Relaxed structures from a DFT study of interstitial H near the interface of SiO2 on Si0.75Ge0.25(001) strained to Si

They can include metastable forms and reference structures, such as a clean host or a free molecule. Learned potentials proposed many of the starting structures, and made any amorphous part.

A periodic cell (Ge20H7O69Si113, net moment 1 μB), relaxed in r2SCAN:
209
Lattice="10.8886 0 0 0 10.8886 0 0.5327 0.1803 30.2467" pbc="T T T"
O 2.986 8.326 0.001
O 8.341 2.727 0.32
Si 4.407 4.105 0.63
Si 4.054 9.431 0.61
Si 1.304 1.299 0.714
Si 9.141 9.107 0.743
Si 7.261 1.578 0.763
Si 9.483 3.8 0.826
Si 7.467 7.379 0.751
Si 1.038 6.488 0.899
Si 2.826 5.367 1.89
Si 5.614 8.229 1.943
Si 2.855 0.062 1.97
Si 8.365 5.546 1.961
Si 0.056 8.227 2.018
Si 5.684 2.772 2.057
Si 8.291 10.849 2.093
Si 0.083 2.636 2.178
Si 4.212 6.796 3.238
Si 4.219 1.421 3.348
Si 1.505 9.556 3.33
Si 1.532 4.047 3.372
Si 7.019 4.166 3.38
Si 9.665 6.84 3.428
Si 6.871 9.554 3.433
Si 9.628 1.294 3.497
Ge 5.543 5.458 4.728
Si 2.884 8.174 4.655
Ge 5.517 0.031 4.796
Si 2.888 2.747 4.766
Si 8.323 2.765 4.769
Ge 0.146 5.424 4.76
Si 8.279 8.196 4.77
Ge 0.135 10.824 4.821
Ge 1.545 6.84 6.134
Si 4.163 9.505 6.145
Ge 1.518 1.379 6.172
Ge 6.946 1.421 6.175
Si 4.213 4.093 6.167
Si 9.671 4.067 6.178
Ge 6.928 6.836 6.174
Si 9.626 9.494 6.201
Si 8.31 5.431 7.528
Si 2.881 5.456 7.547
Si 5.538 8.199 7.546
Si 11.018 8.163 7.537
Si 2.851 10.867 7.546
Si 11.019 2.73 7.563
Si 5.567 2.767 7.555
Si 8.306 10.901 7.552
Si 4.196 1.387 8.871
Si 9.646 1.381 8.929
Si 1.523 4.074 8.895
Si 6.963 4.087 8.913
Si 4.205 6.837 8.927
Si 9.661 6.797 8.882
Si 1.488 9.513 8.904
Si 6.926 9.543 8.896
Si 8.304 8.168 10.222
Si 2.892 2.744 10.272
Si 8.311 2.753 10.307
Ge 5.582 5.444 10.298
Ge 11.013 5.408 10.273
Si 2.854 8.202 10.295
Ge 5.534 10.917 10.272
Ge 11.004 10.866 10.303
Ge 1.544 1.378 11.685
Ge 6.899 1.421 11.71
Si 4.227 4.072 11.699
Si 9.668 4.072 11.714
Ge 1.518 6.792 11.685
Ge 6.987 6.838 11.702
Si 9.603 9.477 11.651
Si 4.176 9.575 11.69
Si 10.941 8.105 13.015
Si 5.567 8.242 13.003
Si 8.232 10.829 12.991
Si 11.051 2.725 13.056
Si 2.919 5.434 13.076
Si 8.345 5.438 13.104
Si 2.868 10.911 13.141
Si 5.546 2.788 13.168
Si 9.616 1.294 14.256
Si 1.426 9.434 14.316
Si 1.565 4.061 14.42
Si 4.276 6.891 14.374
Si 6.89 9.534 14.434
Si 6.987 4.14 14.51
Si 9.656 6.803 14.511
Si 4.194 1.426 14.566
Si 10.907 10.756 15.589
Si 8.386 2.656 15.709
Si 2.81 8.162 15.7
Ge 11.098 5.413 15.832
Ge 5.777 5.747 15.845
Si 8.283 8.229 15.81
Ge 5.588 10.922 15.909
Si 3.039 2.979 15.951
O 1.09 0.894 16.293
Si 10.091 3.613 16.995
Si 4.218 4.61 17.089
Si 1.824 6.582 17.13
Si 3.959 9.619 17.09
Si 9.431 9.765 17.104
Si 7.308 1.165 17.156
Si 0.83 2.002 17.447
O 2.335 2.624 17.453
Ge 6.942 7.194 17.496
O 3.038 5.613 17.659
O 8.38 10.912 17.66
H 3.031 10.542 17.801
O 5.025 3.987 18.359
H 9.667 3.974 18.361
O 1.122 7.231 18.449
O 10.008 8.982 18.429
O 6.81 2.016 18.458
Si 5.339 8.576 18.607
O 0.351 1.191 18.766
Si 6.334 3.419 19.108
O 7.563 4.486 19.132
O 9.604 6.428 19.181
Si 10.645 7.685 19.175
Si 8.02 6.042 19.358
O 5.928 9.875 19.448
O 4.754 7.55 19.759
Si 10.943 1.239 20.349
O 5.874 3.135 20.616
O 9.348 1.187 20.692
O 11.046 8.144 20.676
O 0.689 2.616 20.881
O 7.745 6.352 20.942
Si 5.639 10.435 20.946
O 4.654 0.822 21.02
O 0.712 10.785 20.995
O 3.279 3.012 21.224
Si 4.564 7.694 21.366
Si 4.732 2.378 21.465
O 1.6 4.987 21.63
Si 10.932 9.447 21.627
O 7.043 10.918 21.553
O 3.04 7.295 21.729
Si 8.6 0.275 21.816
Si 1.797 3.366 21.777
O 4.933 9.225 21.774
O 9.35 9.729 21.862
O 5.526 6.698 22.19
Si 7.028 6.144 22.383
Si 2.337 6.093 22.552
O 7.013 4.59 22.862
O 5.218 2.572 23.001
O 0.759 9.168 23.041
O 8.743 1.008 23.241
O 1.544 2.832 23.278
O 3.489 5.282 23.351
O 7.735 7.024 23.547
O 1.341 6.697 23.664
Si 6.227 3.541 23.826
H 2.013 3.234 24.018
Si 0.668 8.058 24.207
O 10.037 7.726 24.562
Si 8.087 1.22 24.692
O 7.226 2.592 24.671
O 5.372 4.414 24.892
Si 3.932 5.134 24.888
Si 8.563 7.232 24.92
O 7.161 10.814 25.071
O 2.777 4.173 25.515
O 1.405 8.603 25.526
O 4.019 6.584 25.597
O 9.317 1.389 25.728
O 8.617 5.803 25.7
O 7.928 8.387 25.873
O 5.415 8.864 25.941
Si 6.871 9.592 26.107
H 2.848 10.606 26.081
O 0.747 2.675 26.348
Si 4.549 7.686 26.658
Si 2.15 9.46 26.67
Si 10.142 2.22 26.836
Si 2.025 3.551 26.805
O 9.311 3.586 27.132
Si 8.903 5.159 27.159
O 3.266 8.439 27.348
O 3.094 2.614 27.574
O 5.19 4.239 27.632
O 6.951 10.256 27.589
O 1.598 4.796 27.73
O 10.128 6.006 27.825
O 5.42 6.896 27.777
O 1.107 9.985 27.786
O 5.429 1.543 27.895
O 7.563 5.322 28.039
O 10.346 1.2 28.085
Si 4.554 2.861 28.223
Si 5.99 5.477 28.332
Si 6.239 0.354 28.659
Si 11.385 5.467 28.696
Si 11.026 10.796 28.805
H 3.396 8.495 29.284
O 9.93 9.764 29.414
O 1.246 6.647 29.515
O 5.215 10.37 29.547
O 7.329 1.056 29.607
H 7.705 7.322 29.564
O 10.827 4.337 29.695
O 4.441 3.117 29.819
O 5.746 5.382 29.936
H 2.367 2.428 29.98
O 0.964 0.386 30.101

A periodic cell (Ge20H7O69Si113, charge +1), relaxed in r2SCAN:
209
Lattice="10.8886 0 0 0 10.8886 0 0.5327 0.1803 30.2467" pbc="T T T"
O 2.824 8.233 0.141
O 8.343 2.731 0.235
Si 1.945 6.906 0.381
Si 4.482 4.047 0.598
Si 3.975 9.357 0.629
Si 1.283 1.294 0.681
Si 7.284 1.565 0.74
Si 7.434 7.37 0.733
Si 9.09 9.114 0.7
Si 9.448 3.802 0.839
H 0.807 7.294 1.444
Si 2.923 5.334 1.846
Si 2.835 0.072 1.946
Si 5.591 8.218 1.941
Si 8.309 5.539 1.968
Si 5.722 2.74 2.053
Si 8.298 10.855 2.095
Si 0.049 2.613 2.159
Si 10.795 8.373 2.168
Si 4.213 1.423 3.323
Si 1.48 4.088 3.302
Si 4.22 6.793 3.256
Si 6.997 4.159 3.398
Si 1.509 9.607 3.368
Si 6.84 9.576 3.413
Si 9.619 1.292 3.514
Si 9.611 6.815 3.456
Si 2.87 2.786 4.702
Ge 5.53 5.452 4.748
Si 2.87 8.171 4.659
Ge 5.495 0.044 4.794
Si 8.311 2.767 4.778
Ge 0.139 5.433 4.768
Si 8.239 8.221 4.765
Ge 0.116 10.847 4.859
Ge 1.532 6.849 6.142
Si 4.151 9.511 6.143
Ge 1.523 1.42 6.157
Ge 6.929 1.424 6.178
Si 4.183 4.09 6.16
Si 9.66 4.067 6.181
Ge 6.913 6.845 6.178
Si 9.605 9.494 6.207
Si 8.3 5.438 7.528
Si 2.865 5.457 7.549
Si 5.523 8.207 7.549
Si 10.999 8.167 7.542
Si 2.841 10.886 7.534
Si 11.011 2.74 7.566
Si 5.544 2.769 7.552
Si 8.287 10.904 7.557
Si 4.183 1.391 8.875
Si 9.634 1.385 8.927
Si 1.509 4.082 8.902
Si 6.943 4.094 8.906
Si 4.191 6.841 8.926
Si 9.647 6.8 8.888
Si 1.472 9.53 8.895
Si 6.91 9.548 8.902
Si 8.289 8.172 10.225
Si 2.878 2.748 10.275
Si 8.293 2.758 10.301
Ge 5.568 5.449 10.299
Ge 10.998 5.414 10.28
Si 2.839 8.213 10.286
Ge 5.52 10.922 10.278
Ge 10.989 10.873 10.304
Ge 1.53 1.382 11.687
Ge 6.886 1.426 11.71
Si 4.214 4.075 11.7
Si 9.651 4.073 11.713
Ge 1.506 6.802 11.683
Ge 6.973 6.841 11.704
Si 9.59 9.482 11.651
Si 4.16 9.576 11.69
Si 10.93 8.112 13.014
Si 5.553 8.245 13.003
Si 8.217 10.832 12.991
Si 11.034 2.727 13.055
Si 2.906 5.44 13.074
Si 8.331 5.44 13.104
Si 2.855 10.913 13.141
Si 5.532 2.791 13.169
Si 9.601 1.295 14.255
Si 1.416 9.437 14.319
Si 1.551 4.064 14.414
Si 4.266 6.893 14.376
Si 6.876 9.536 14.435
Si 6.973 4.142 14.51
Si 9.644 6.808 14.506
Si 4.181 1.426 14.568
Si 10.894 10.759 15.59
Si 8.371 2.658 15.708
Si 2.804 8.166 15.702
Ge 11.087 5.418 15.823
Ge 5.767 5.748 15.846
Si 8.272 8.229 15.808
Ge 5.574 10.922 15.912
Si 3.023 2.981 15.951
O 1.073 0.905 16.283
Si 10.075 3.623 16.988
Si 4.205 4.609 17.088
Si 1.813 6.583 17.124
Si 3.953 9.616 17.102
Si 9.419 9.765 17.105
Si 7.295 1.167 17.157
Si 0.808 2.009 17.442
O 2.315 2.629 17.449
Ge 6.94 7.187 17.497
O 3.026 5.614 17.651
O 8.366 10.912 17.654
H 3.02 10.541 17.804
H 9.647 3.99 18.349
O 5.014 3.986 18.354
O 1.107 7.231 18.437
O 9.992 8.977 18.426
O 6.796 2.015 18.458
Si 5.343 8.57 18.614
O 11.197 1.197 18.75
Si 6.319 3.417 19.112
O 7.549 4.482 19.137
O 9.595 6.424 19.182
Si 10.634 7.681 19.172
Si 8.014 6.033 19.37
O 5.941 9.864 19.453
O 4.771 7.534 19.761
Si 10.923 1.24 20.34
O 5.851 3.132 20.616
O 9.334 1.183 20.711
O 11.046 8.141 20.667
O 0.673 2.618 20.861
O 4.656 0.804 21.011
O 7.746 6.337 20.956
Si 5.644 10.42 20.952
O 0.709 10.787 20.966
O 3.26 2.985 21.234
Si 4.572 7.678 21.368
Si 4.717 2.359 21.463
O 1.589 4.981 21.611
Si 10.945 9.45 21.612
O 7.044 10.899 21.577
O 3.046 7.279 21.717
Si 8.601 0.26 21.836
Si 1.777 3.36 21.767
O 4.937 9.209 21.776
O 9.365 9.723 21.874
O 5.527 6.682 22.203
Si 7.025 6.117 22.394
Si 2.333 6.08 22.534
O 7.006 4.559 22.862
O 5.211 2.54 22.999
O 0.807 9.176 23.009
O 8.745 0.98 23.271
O 1.501 2.837 23.27
O 3.477 5.248 23.328
O 7.728 6.975 23.579
O 1.352 6.695 23.657
Si 6.217 3.51 23.822
H 1.976 3.234 24.006
Si 0.685 8.07 24.174
O 10.039 7.764 24.491
Si 8.091 1.21 24.718
O 7.21 2.567 24.683
O 5.357 4.382 24.887
Si 3.931 5.124 24.86
Si 8.603 7.221 24.912
O 7.195 10.798 25.141
O 2.767 4.201 25.529
O 1.387 8.613 25.511
O 4.042 6.575 25.553
O 8.751 5.807 25.715
O 9.317 1.428 25.754
O 7.966 8.349 25.897
O 5.45 8.827 25.949
Si 6.902 9.547 26.135
H 2.857 10.599 26.087
O 0.785 2.65 26.353
Si 4.553 7.658 26.639
Si 2.168 9.437 26.655
Si 10.177 2.228 26.848
Si 2.059 3.528 26.808
O 9.408 3.618 27.207
Si 8.996 5.19 27.185
O 3.267 8.399 27.298
O 3.149 2.589 27.542
O 5.317 4.141 27.628
O 6.962 10.161 27.647
O 1.636 4.718 27.813
O 5.403 6.823 27.759
O 1.119 9.959 27.782
O 5.418 1.437 27.928
O 10.211 6.041 27.89
O 7.632 5.365 28.033
O 10.373 1.201 28.099
Si 4.602 2.8 28.208
Si 6.048 5.436 28.296
Si 6.197 0.235 28.692
Si 0.598 5.517 28.736
Si 11.043 10.777 28.783
O 1.471 6.731 29.411
O 9.928 9.751 29.389
H 7.68 7.317 29.547
O 5.136 10.221 29.532
O 7.258 0.946 29.679
O 4.456 3.079 29.806
H 2.333 2.417 29.93
O 10.933 4.538 29.883
O 5.797 5.34 29.91
O 0.959 0.339 30.111

A periodic cell (Ge20H7O69Si113, charge +1), relaxed in r2SCAN:
209
Lattice="10.8886 0 0 0 10.8886 0 0.5327 0.1803 30.2467" pbc="T T T"
O 2.787 8.218 0.145
O 8.338 2.695 0.231
Si 4.375 4.119 0.634
Si 1.653 7.092 0.582
Si 3.942 9.307 0.617
H 0.3 10.165 0.587
Si 1.355 1.34 0.739
Si 7.242 1.566 0.743
Si 7.401 7.331 0.742
Si 9.056 9.065 0.745
Si 9.441 3.781 0.806
Si 2.81 5.428 1.85
Si 5.567 8.196 1.945
Si 2.864 0.038 1.974
Si 5.674 2.773 2.03
Si 8.313 5.51 1.951
Si 0.083 8.188 1.953
Si 8.268 10.849 2.087
Si 0.053 2.639 2.165
Si 4.226 1.422 3.333
Si 1.506 4.09 3.324
Si 4.2 6.775 3.266
Si 1.459 9.562 3.334
Si 6.991 4.145 3.385
Si 9.669 6.807 3.371
Si 6.838 9.55 3.408
Si 9.626 1.267 3.494
Si 2.869 8.179 4.647
Si 2.873 2.769 4.713
Ge 5.536 5.446 4.742
Si 8.283 8.194 4.712
Si 8.318 2.755 4.757
Ge 0.131 5.425 4.755
Ge 0.124 10.826 4.841
Ge 5.505 10.915 4.792
Ge 1.532 6.845 6.126
Ge 6.94 6.84 6.147
Si 4.147 9.507 6.14
Ge 1.52 1.401 6.151
Ge 6.939 1.415 6.167
Si 4.192 4.083 6.157
Si 9.656 4.062 6.169
Si 9.607 9.48 6.187
Si 5.553 2.76 7.545
Si 8.301 5.431 7.519
Si 2.868 5.454 7.537
Si 5.538 8.198 7.526
Si 11.001 8.159 7.531
Si 2.842 10.879 7.534
Si 8.293 10.891 7.544
Si 11.012 2.733 7.552
Si 4.188 1.385 8.869
Si 9.637 1.375 8.915
Si 1.512 4.076 8.89
Si 6.948 4.088 8.9
Si 4.202 6.835 8.91
Si 9.651 6.793 8.88
Si 1.474 9.52 8.889
Si 6.913 9.54 8.892
Si 8.294 8.166 10.217
Si 2.883 2.745 10.266
Si 8.298 2.75 10.293
Ge 5.571 5.444 10.291
Ge 11.003 5.408 10.272
Si 2.848 8.205 10.276
Ge 5.524 10.914 10.271
Ge 10.994 10.867 10.297
Si 9.594 9.477 11.645
Ge 1.535 1.378 11.679
Ge 6.89 1.42 11.705
Si 4.217 4.073 11.695
Si 9.655 4.067 11.706
Ge 1.512 6.796 11.676
Ge 6.976 6.837 11.697
Si 4.164 9.571 11.684
Si 11.04 2.723 13.05
Si 10.936 8.109 13.009
Si 5.556 8.24 13
Si 8.222 10.827 12.987
Si 2.911 5.437 13.071
Si 8.335 5.436 13.098
Si 2.859 10.91 13.136
Si 5.535 2.788 13.164
Si 9.606 1.292 14.251
Si 1.421 9.435 14.318
Si 1.555 4.061 14.412
Si 4.269 6.89 14.376
Si 6.879 9.532 14.432
Si 6.976 4.14 14.506
Si 9.647 6.805 14.501
Si 4.183 1.424 14.564
Si 10.897 10.756 15.588
Si 8.375 2.656 15.702
Si 2.81 8.166 15.706
Ge 11.091 5.417 15.82
Ge 5.769 5.744 15.848
Si 8.273 8.224 15.806
Ge 5.58 10.924 15.908
Si 3.024 2.976 15.952
O 1.071 0.898 16.294
Si 10.076 3.623 16.984
Si 4.208 4.605 17.091
Si 1.817 6.582 17.124
Si 3.96 9.622 17.103
Si 9.419 9.762 17.1
Si 7.3 1.169 17.155
Si 0.807 2.009 17.447
O 2.315 2.627 17.451
Ge 6.939 7.189 17.503
O 3.028 5.611 17.653
O 8.369 10.912 17.652
H 3.026 10.55 17.8
H 9.642 3.992 18.343
O 5.016 3.985 18.361
O 1.108 7.227 18.439
O 9.994 8.976 18.423
O 6.803 2.018 18.457
Si 5.349 8.582 18.621
O 11.193 1.206 18.762
Si 6.323 3.417 19.115
O 7.55 4.485 19.149
O 9.596 6.425 19.188
Si 10.635 7.681 19.17
Si 8.015 6.037 19.379
O 5.955 9.868 19.471
O 4.765 7.549 19.767
Si 10.925 1.248 20.352
O 5.858 3.128 20.621
O 9.338 1.199 20.737
O 11.044 8.145 20.666
O 0.684 2.621 20.872
O 4.656 0.806 21.025
O 7.754 6.341 20.969
Si 5.653 10.427 20.968
O 0.705 10.79 20.977
O 3.27 2.993 21.252
Si 4.573 7.687 21.374
Si 4.726 2.361 21.474
O 1.593 4.987 21.625
Si 10.935 9.45 21.613
O 7.045 10.923 21.604
O 3.046 7.29 21.73
Si 1.784 3.365 21.779
O 4.949 9.213 21.792
Si 8.605 0.271 21.857
O 9.356 9.726 21.873
O 5.525 6.681 22.2
Si 7.024 6.124 22.402
Si 2.339 6.087 22.544
O 7.008 4.567 22.876
O 5.226 2.54 23.01
O 0.782 9.17 23.018
O 8.771 0.972 23.303
O 1.506 2.841 23.282
O 3.486 5.254 23.334
O 7.708 6.984 23.598
O 1.359 6.699 23.673
Si 6.223 3.515 23.835
H 1.985 3.236 24.017
Si 0.666 8.062 24.179
O 10.028 7.734 24.509
Si 8.091 1.211 24.738
O 7.23 2.58 24.694
O 5.356 4.379 24.903
Si 3.93 5.123 24.867
Si 8.579 7.225 24.934
O 7.172 10.809 25.134
O 2.758 4.201 25.524
O 1.35 8.63 25.52
O 4.031 6.574 25.564
O 9.295 1.402 25.82
O 8.7 5.819 25.753
O 7.958 8.377 25.907
O 5.432 8.829 25.941
Si 6.875 9.562 26.133
H 2.816 10.624 26.099
O 0.745 2.695 26.369
Si 4.541 7.662 26.644
Si 2.156 9.438 26.649
Si 2.022 3.583 26.814
Si 10.153 2.256 26.876
O 9.358 3.621 27.235
Si 8.95 5.2 27.224
O 3.252 8.413 27.29
O 3.082 2.625 27.57
O 6.914 10.203 27.633
O 5.26 4.156 27.667
O 1.606 4.807 27.775
O 5.395 6.842 27.764
O 1.104 9.955 27.802
O 10.155 6.051 27.933
O 5.335 1.463 28.005
O 7.586 5.35 28.071
O 10.412 1.234 28.156
Si 4.524 2.835 28.262
Si 6.002 5.449 28.33
Si 6.145 0.243 28.708
Si 10.956 10.728 28.733
Si 0.569 5.547 28.762
O 9.877 9.742 29.403
O 1.373 6.747 29.492
H 7.675 7.323 29.543
O 5.105 10.193 29.529
O 7.23 0.936 29.681
H 2.207 2.2 29.732
O 4.315 3.148 29.848
O 10.928 4.457 29.827
O 5.744 5.367 29.937
O 0.93 0.218 30.204

A periodic cell (Ge20H7O69Si113, charge +1), relaxed in r2SCAN:
209
Lattice="10.8886 0 0 0 10.8886 0 0.5327 0.1803 30.2467" pbc="T T T"
O 2.821 8.162 0.132
O 8.316 2.696 0.227
Si 4.402 4.095 0.614
Si 1.721 7.025 0.585
Si 8.823 9.204 0.553
Si 3.934 9.294 0.608
Si 1.237 1.202 0.665
Si 7.219 1.575 0.744
Si 7.375 7.305 0.705
Si 9.447 3.753 0.798
H 10.303 8.772 1.095
Si 2.822 0.016 1.937
Si 2.845 5.368 1.853
Si 8.329 5.502 1.935
Si 5.563 8.183 1.934
Si 5.669 2.763 2.037
Si 0.067 2.594 2.133
Si 8.255 10.876 2.1
Si 0.316 8.018 2.186
Si 4.204 1.389 3.303
Si 1.501 4.047 3.307
Si 4.211 6.752 3.264
Si 6.998 4.136 3.38
Si 9.653 6.763 3.407
Si 6.844 9.527 3.398
Si 1.538 9.58 3.412
Si 9.647 1.268 3.495
Si 2.876 2.742 4.704
Ge 5.544 5.428 4.745
Si 2.904 8.141 4.689
Si 8.286 8.187 4.724
Si 8.318 2.736 4.756
Ge 0.148 5.379 4.766
Ge 5.501 10.899 4.773
Ge 0.122 10.818 4.86
Ge 1.533 6.817 6.138
Ge 1.526 1.392 6.16
Ge 6.932 1.397 6.158
Si 9.656 4.035 6.178
Si 4.191 4.062 6.151
Ge 6.943 6.825 6.153
Si 4.173 9.495 6.157
Si 9.61 9.465 6.199
Si 5.551 2.743 7.542
Si 2.872 5.428 7.542
Si 8.306 5.414 7.521
Si 11.005 8.141 7.537
Si 5.551 8.183 7.541
Si 2.847 10.863 7.537
Si 8.29 10.879 7.544
Si 11.016 2.716 7.564
Si 4.19 1.372 8.872
Si 9.636 1.36 8.918
Si 1.514 4.06 8.899
Si 6.947 4.071 8.898
Si 4.203 6.819 8.912
Si 9.652 6.777 8.884
Si 1.478 9.505 8.891
Si 6.921 9.529 8.901
Si 8.298 8.152 10.222
Si 2.884 2.729 10.272
Si 8.298 2.738 10.294
Ge 5.573 5.429 10.292
Ge 11.005 5.395 10.277
Si 2.85 8.19 10.278
Ge 5.525 10.902 10.274
Ge 10.995 10.851 10.298
Si 9.595 9.465 11.648
Ge 1.533 1.364 11.682
Ge 6.889 1.411 11.706
Si 4.217 4.061 11.696
Si 9.654 4.056 11.707
Ge 1.512 6.786 11.679
Ge 6.976 6.824 11.699
Si 4.164 9.559 11.685
Si 10.935 8.098 13.011
Si 5.555 8.23 13
Si 8.222 10.817 12.986
Si 11.038 2.712 13.051
Si 2.911 5.426 13.071
Si 8.334 5.426 13.1
Si 2.858 10.898 13.137
Si 5.535 2.779 13.165
Si 9.602 1.283 14.25
Si 1.417 9.426 14.318
Si 1.553 4.053 14.411
Si 4.267 6.881 14.375
Si 6.878 9.524 14.431
Si 6.973 4.133 14.508
Si 9.645 6.797 14.502
Si 4.182 1.417 14.562
Si 10.895 10.75 15.587
Si 8.373 2.649 15.701
Si 2.804 8.156 15.701
Ge 11.089 5.41 15.82
Ge 5.769 5.74 15.848
Si 8.271 8.219 15.805
Si 3.024 2.971 15.948
Ge 5.578 10.917 15.906
O 1.07 0.898 16.284
Si 10.073 3.618 16.982
Si 4.206 4.601 17.088
Si 1.813 6.575 17.127
Si 3.951 9.616 17.091
Si 9.418 9.758 17.1
Si 7.297 1.163 17.155
Si 0.807 2.006 17.439
O 2.316 2.622 17.446
Ge 6.935 7.187 17.501
O 3.025 5.605 17.651
O 8.366 10.905 17.65
H 3.015 10.544 17.785
H 9.64 3.986 18.341
O 5.017 3.98 18.353
O 1.105 7.221 18.441
O 9.993 8.972 18.419
O 6.804 2.016 18.455
Si 5.335 8.579 18.611
O 11.191 1.202 18.75
Si 6.322 3.415 19.113
O 7.548 4.485 19.147
O 9.592 6.424 19.19
Si 10.632 7.68 19.174
Si 8.01 6.037 19.377
O 5.927 9.876 19.451
O 4.752 7.548 19.755
Si 10.915 1.253 20.34
O 5.85 3.128 20.616
O 9.326 1.2 20.711
O 11.039 8.152 20.667
O 0.667 2.63 20.858
O 4.638 0.815 21.016
O 7.737 6.353 20.96
Si 5.631 10.434 20.951
O 0.698 10.799 20.967
O 3.254 3.007 21.222
Si 4.553 7.693 21.363
Si 4.705 2.371 21.462
O 1.574 4.997 21.61
Si 10.93 9.462 21.61
O 7.031 10.917 21.57
O 3.025 7.3 21.713
Si 8.588 0.277 21.833
Si 1.77 3.377 21.763
O 4.926 9.22 21.774
O 9.349 9.737 21.864
O 5.507 6.691 22.19
Si 7.005 6.134 22.394
Si 2.313 6.101 22.532
O 6.989 4.576 22.858
O 5.19 2.562 23.001
O 0.785 9.192 23.011
O 8.729 0.994 23.27
O 1.502 2.849 23.265
O 3.461 5.273 23.323
O 7.689 6.994 23.588
O 1.328 6.713 23.653
Si 6.196 3.533 23.822
H 1.968 3.25 24.005
Si 0.653 8.083 24.172
O 10.004 7.778 24.477
Si 8.072 1.234 24.714
O 7.193 2.592 24.679
O 5.34 4.411 24.886
Si 3.914 5.156 24.856
Si 8.568 7.249 24.917
O 7.165 10.828 25.134
O 2.748 4.239 25.526
O 4.019 6.61 25.543
O 1.338 8.627 25.518
O 8.717 5.848 25.737
O 9.297 1.453 25.754
O 7.935 8.389 25.894
O 5.413 8.856 25.952
Si 6.863 9.58 26.129
H 2.775 10.635 26.108
O 0.731 2.753 26.348
Si 4.513 7.687 26.642
Si 2.111 9.453 26.664
Si 10.14 2.283 26.841
Si 2.013 3.615 26.813
O 9.334 3.645 27.209
Si 8.943 5.221 27.207
O 3.224 8.429 27.293
O 3.07 2.646 27.56
O 5.255 4.159 27.647
O 6.91 10.207 27.635
O 1.616 4.841 27.788
O 5.358 6.849 27.761
O 1.05 9.955 27.798
O 10.143 6.06 27.946
O 5.325 1.458 27.979
O 7.568 5.382 28.037
O 10.374 1.259 28.091
Si 4.519 2.834 28.238
Si 5.986 5.458 28.307
Si 6.126 0.244 28.699
Si 0.554 5.548 28.771
Si 10.962 10.797 28.761
O 9.749 9.811 29.274
H 7.639 7.262 29.516
O 5.092 10.187 29.522
O 1.327 6.747 29.554
O 7.198 0.928 29.698
H 2.303 2.231 29.845
O 4.355 3.13 29.83
O 10.918 4.436 29.814
O 5.749 5.362 29.922
O 0.814 0.266 30.16
